Relaxed crystal structures

Y3ScO6 (Ia-3), relaxed in r2SCAN0:
{"group": "Ia-3", "cell": {"a": 10.381}, "sites": [["Y", "24d", 0.2855, 0, 0.25], ["Sc", "8a", 0, 0, 0], ["O", "48e", 0.0922, 0.1355, 0.6278]]}

LuY(BO3)2 (R-3), relaxed in r2SCAN0:
{"group": "R-3", "cell": {"a": 4.923, "c": 16.374}, "sites": [["Y", "3a", 0, 0, 0], ["Lu", "3b", 0, 0, 0.5], ["B", "6c", 0, 0, 0.2486], ["O", "18f", 0.2755, -0.0055, 0.2489]]}

LuY(BO3)2 (C2/m), relaxed in r2SCAN0:
{"group": "C2/m", "cell": {"a": 6.464, "b": 11.214, "c": 8.727, "beta": 90.08}, "sites": [["Y", "2a", 0, 0, 0], ["Y", "4g", 0, 0.3303, 0], ["Lu", "2c", 0, 0, 0.5], ["Lu", "4h", 0, 0.3289, 0.5], ["B", "4i", 0.5766, 0, 0.2533], ["B", "8j", 0.2134, 0.1209, 0.2524], ["O", "4i", 0.1172, 0, 0.2531], ["O", "8j", 0.4437, 0.1089, 0.2536], ["O", "4i", 0.6839, 0, 0.1081], ["O", "4i", 0.686, 0, 0.3971], ["O", "8j", 0.1591, 0.1748, 0.1091], ["O", "8j", 0.1576, 0.1761, 0.3939]]}

LuY(BO3)2 (P-1), relaxed in r2SCAN0:
{"group": "P-1", "cell": {"a": 6.959, "b": 6.991, "c": 9.262, "alpha": 112.29, "beta": 67.39, "gamma": 120.53}, "sites": [["Y", "1a", 0, 0, 0], ["Y", "2i", 0.3473, 0.6941, 0.0015], ["Lu", "1h", 0.5, 0.5, 0.5], ["Lu", "2i", 0.8532, 0.1486, 0.5007], ["B", "2i", 0.6161, 0.0905, 0.269], ["B", "2i", 0.2487, 0.4524, 0.2545], ["B", "2i", 0.8821, 0.7054, 0.2337], ["O", "2i", 0.8133, 0.0849, 0.2602], ["O", "2i", 0.5654, 0.0413, 0.1273], ["O", "2i", 0.4824, 0.144, 0.4179], ["O", "2i", 0.2462, 0.6476, 0.2564], ["O", "2i", 0.2978, 0.3155, 0.1054], ["O", "2i", 0.2031, 0.4076, 0.3998], ["O", "2i", 0.6827, 0.5136, 0.2492], ["O", "2i", 0.0051, 0.7306, 0.0803], ["O", "2i", 0.9469, 0.8582, 0.3687]]}

CsYHf2O6 (P-31m), relaxed in r2SCAN0:
{"group": "P-31m", "cell": {"a": 5.669, "c": 7.245}, "sites": [["Y", "1a", 0, 0, 0], ["Cs", "1b", 0, 0, 0.5], ["Hf", "2c", "1/3", "2/3", 0], ["O", "6k", 0.3522, 0, 0.1402]]}

CsYHf2O6 (P-4), relaxed in r2SCAN0:
{"group": "P-4", "cell": {"a": 10.695, "c": 6.527}, "sites": [["Y", "2g", 0, 0.5, 0.8756], ["Y", "2g", 0, 0.5, 0.3748], ["Hf", "4h", 0.7719, 0.0125, 0.3757], ["Hf", "4h", 0.7737, 0.0003, 0.8749], ["Cs", "4h", 0.3309, 0.3176, 0.1515], ["O", "4h", 0.3919, 0.0893, 0.3729], ["O", "4h", 0.3927, 0.0959, 0.878], ["O", "4h", 0.6897, 0.0991, 0.1191], ["O", "4h", 0.6879, 0.0974, 0.6301], ["O", "4h", 0.1458, 0.0905, 0.1283], ["O", "4h", 0.1455, 0.0871, 0.6216]]}

CsYHf2O6 (P2/m), relaxed in r2SCAN0:
{"group": "P2/m", "cell": {"a": 10.638, "b": 9.844, "c": 10.651, "beta": 84.38}, "sites": [["Y", "1d", 0.5, 0, 0], ["Y", "1f", 0, 0.5, 0.5], ["Y", "2n", 0.7744, 0.5, 0.0153], ["Y", "2m", 0.9962, 0, 0.7784], ["Hf", "2j", 0.5, 0.3352, 0], ["Hf", "2k", 0, 0.1655, 0.5], ["Hf", "4o", 0.7662, 0.1687, 0.0235], ["Hf", "4o", 1.0068, 0.3326, 0.7681], ["Cs", "4o", 0.3261, 0.3065, 0.325], ["Cs", "2m", 0.6632, 0, 0.3626], ["O", "2n", 0.4059, 0.5, 0.0945], ["O", "4o", 0.3917, 0.1772, 0.0875], ["O", "2m", 0.6671, 0, 0.1094], ["O", "4o", 0.6557, 0.3271, 0.1038], ["O", "2m", 0.1452, 0, 0.0631], ["O", "4o", 0.1365, 0.3147, 0.0858], ["O", "2m", 0.9036, 0, 0.4305], ["O", "4o", 0.9026, 0.3224, 0.4183], ["O", "2n", 0.907, 0.5, 0.696], ["O", "4o", 0.9089, 0.1751, 0.6811], ["O", "2n", 0.9054, 0.5, 0.1625], ["O", "4o", 0.885, 0.179, 0.1657]]}

RbYHf2O6 (C2/m), relaxed in r2SCAN0:
{"group": "C2/m", "cell": {"a": 15.065, "b": 9.897, "c": 13.751, "beta": 110.02}, "sites": [["Y", "4i", 0.0643, 0, 0.1853], ["Hf", "8j", 0.0595, 0.3323, 0.1936], ["Y", "4i", 0.1654, 0.5, 0.4103], ["Hf", "8j", 0.1758, 0.1658, 0.4051], ["Y", "4i", 0.1414, 0.5, -0.0115], ["Hf", "8j", 0.1587, 0.1648, -0.0002], ["Rb", "8j", 0.3435, 0.169, 0.271], ["Rb", "4i", 0.3334, 0.5, 0.2641], ["O", "4i", 0.0776, 0.5, 0.1112], ["O", "8j", 0.0959, 0.1841, 0.1102], ["O", "4i", 0.0297, 0.5, 0.2774], ["O", "8j", 0.0444, 0.1725, 0.2906], ["O", "4i", 0.2018, 0, 0.32], ["O", "8j", 0.1905, 0.33, 0.3114], ["O", "4i", 0.1748, 0, 0.4974], ["O", "8j", 0.1766, 0.3178, 0.5097], ["O", "4i", 0.0847, 0, 0.9165], ["O", "8j", 0.0795, 0.3115, 0.8983], ["O", "4i", 0.2401, 0, 0.0819], ["O", "8j", 0.2419, 0.3316, 0.0732]]}

RbLuYSbO6 (C2), relaxed in r2SCAN0:
{"group": "C2", "cell": {"a": 15.102, "b": 9.948, "c": 13.749, "beta": 110.01}, "sites": [["Sb", "4c", 0.0569, -0.0009, 0.1963], ["Sb", "4c", 0.1818, 0.5, 0.4035], ["Sb", "4c", 0.1621, 0.4999, 1.001], ["Lu", "4c", 0.0607, 0.335, 0.1883], ["Y", "4c", 0.0624, 0.665, 0.1855], ["Y", "4c", 0.1652, 0.1684, 0.4099], ["Lu", "4c", 0.1695, 0.8311, 0.4079], ["Y", "4c", 0.1452, 0.1672, 0.993], ["Lu", "4c", 0.1518, 0.8311, 0.9975], ["Rb", "4c", 0.3356, 0.1658, 0.2678], ["Rb", "4c", 0.3369, 0.8342, 0.2681], ["Rb", "4c", 0.3462, 0.4981, 0.2701], ["O", "4c", 0.0947, 0.4944, 0.0989], ["O", "4c", 0.0818, 0.1484, 0.1143], ["O", "4c", 0.0899, 0.8554, 0.1162], ["O", "4c", 0.0521, 0.4993, 0.3012], ["O", "4c", 0.0288, 0.1524, 0.2777], ["O", "4c", 0.0337, 0.8471, 0.2811], ["O", "4c", 0.1837, 1.0009, 0.3029], ["O", "4c", 0.1982, 0.3442, 0.318], ["O", "4c", 0.2017, 0.6552, 0.3193], ["O", "4c", 0.1782, 0.9957, 0.5176], ["O", "4c", 0.1746, 0.357, 0.5013], ["O", "4c", 0.1755, 0.6468, 0.4984], ["O", "4c", 0.0739, 0.9921, 0.8945], ["O", "4c", 0.0854, 0.3587, 0.9076], ["O", "4c", 0.0861, 0.6463, 0.9139], ["O", "4c", 0.2487, 1.0009, 0.0757], ["O", "4c", 0.2391, 0.3445, 0.0772], ["O", "4c", 0.2396, 0.6533, 0.081]]}

KLuYSbO6 (C2), relaxed in r2SCAN:
{"group": "C2", "cell": {"a": 15.02, "b": 9.969, "c": 13.395, "beta": 107.74}, "sites": [["Sb", "4c", 0.0515, -0.0012, 0.2011], ["Sb", "4c", 0.1804, 0.5, 0.407], ["Sb", "4c", 0.1618, 0.5, -0.0013], ["Lu", "4c", 0.0559, 0.3353, 0.1927], ["Y", "4c", 0.0582, 0.6648, 0.1894], ["Y", "4c", 0.16, 0.1689, 0.416], ["Lu", "4c", 0.1654, 0.8304, 0.4132], ["Y", "4c", 0.1413, 0.1673, 0.9886], ["Lu", "4c", 0.1503, 0.8302, 0.9946], ["K", "4c", 0.3173, 0.1659, 0.2595], ["K", "4c", 0.3197, 0.8363, 0.2606], ["K", "4c", 0.3341, 0.4978, 0.2647], ["O", "4c", 0.0878, 0.4935, 0.0968], ["O", "4c", 0.0723, 0.1497, 0.1119], ["O", "4c", 0.0831, 0.8549, 0.1144], ["O", "4c", 0.0499, 0.4992, 0.309], ["O", "4c", 0.0241, 0.1537, 0.2864], ["O", "4c", 0.0302, 0.8455, 0.2904], ["O", "4c", 0.1795, 0.0016, 0.3033], ["O", "4c", 0.1945, 0.3417, 0.3169], ["O", "4c", 0.1987, 0.6574, 0.3183], ["O", "4c", 0.1777, 0.9948, 0.5256], ["O", "4c", 0.1774, 0.3571, 0.5113], ["O", "4c", 0.1784, 0.6472, 0.5078], ["O", "4c", 0.0797, 0.9902, 0.8863], ["O", "4c", 0.0894, 0.3591, 0.8994], ["O", "4c", 0.0899, 0.6469, 0.9069], ["O", "4c", 0.2423, 0.0014, 0.0766], ["O", "4c", 0.2348, 0.3424, 0.0777], ["O", "4c", 0.236, 0.6544, 0.0825]]}

RbLuYSbO6 (C2), relaxed in r2SCAN:
{"group": "C2", "cell": {"a": 15.155, "b": 9.999, "c": 13.797, "beta": 109.94}, "sites": [["Sb", "4c", 0.0568, -0.0009, 0.1967], ["Sb", "4c", 0.1813, 0.5001, 0.404], ["Sb", "4c", 0.1622, 0.5, 0.0008], ["Lu", "4c", 0.0605, 0.3351, 0.1886], ["Y", "4c", 0.0628, 0.6652, 0.1854], ["Y", "4c", 0.1645, 0.1686, 0.4104], ["Lu", "4c", 0.1693, 0.8312, 0.4081], ["Y", "4c", 0.1446, 0.1674, 0.9925], ["Lu", "4c", 0.1521, 0.8309, 0.9976], ["Rb", "4c", 0.3368, 0.1657, 0.2692], ["Rb", "4c", 0.338, 0.834, 0.2693], ["Rb", "4c", 0.3458, 0.4977, 0.2703], ["O", "4c", 0.0941, 0.4935, 0.0991], ["O", "4c", 0.0809, 0.1497, 0.1139], ["O", "4c", 0.0904, 0.8551, 0.1161], ["O", "4c", 0.0507, 0.4993, 0.3008], ["O", "4c", 0.028, 0.1535, 0.2785], ["O", "4c", 0.0336, 0.8461, 0.2823], ["O", "4c", 0.1844, 0.0011, 0.3037], ["O", "4c", 0.1978, 0.3434, 0.3178], ["O", "4c", 0.2018, 0.6563, 0.3194], ["O", "4c", 0.1775, 0.9951, 0.5174], ["O", "4c", 0.1743, 0.3565, 0.5029], ["O", "4c", 0.1753, 0.6481, 0.4996], ["O", "4c", 0.0747, 0.9911, 0.8945], ["O", "4c", 0.0854, 0.3583, 0.9061], ["O", "4c", 0.086, 0.6475, 0.9133], ["O", "4c", 0.2478, 0.0012, 0.0763], ["O", "4c", 0.2393, 0.3436, 0.0774], ["O", "4c", 0.2398, 0.6541, 0.0817]]}

RbYHf2O6 (P2/m), relaxed in r2SCAN0:
{"group": "P2/m", "cell": {"a": 10.601, "b": 9.908, "c": 10.498, "beta": 80.25}, "sites": [["Y", "1d", 0.5, 0, 0], ["Y", "1f", 0, 0.5, 0.5], ["Y", "2n", 0.7706, 0.5, 0.0259], ["Y", "2m", 0.0248, 0, 0.7759], ["Hf", "2j", 0.5, 0.3344, 0], ["Hf", "2k", 0, 0.164, 0.5], ["Hf", "4o", 0.7627, 0.1673, 0.0303], ["Hf", "4o", 0.0119, 0.3328, 0.7687], ["Rb", "4o", 0.3063, 0.3326, 0.3145], ["Rb", "2m", 0.2964, 0, 0.3098], ["O", "2n", 0.3987, 0.5, 0.095], ["O", "4o", 0.3844, 0.1764, 0.0919], ["O", "2m", 0.6586, 0, 0.113], ["O", "4o", 0.6442, 0.3253, 0.1093], ["O", "2m", 0.1393, 0, 0.063], ["O", "4o", 0.1352, 0.318, 0.0787], ["O", "2m", 0.8954, 0, 0.446], ["O", "4o", 0.9002, 0.3228, 0.4279], ["O", "2n", 0.908, 0.5, 0.704], ["O", "4o", 0.9126, 0.1706, 0.6909], ["O", "2n", 0.8974, 0.5, 0.1715], ["O", "4o", 0.879, 0.1851, 0.1671]]}
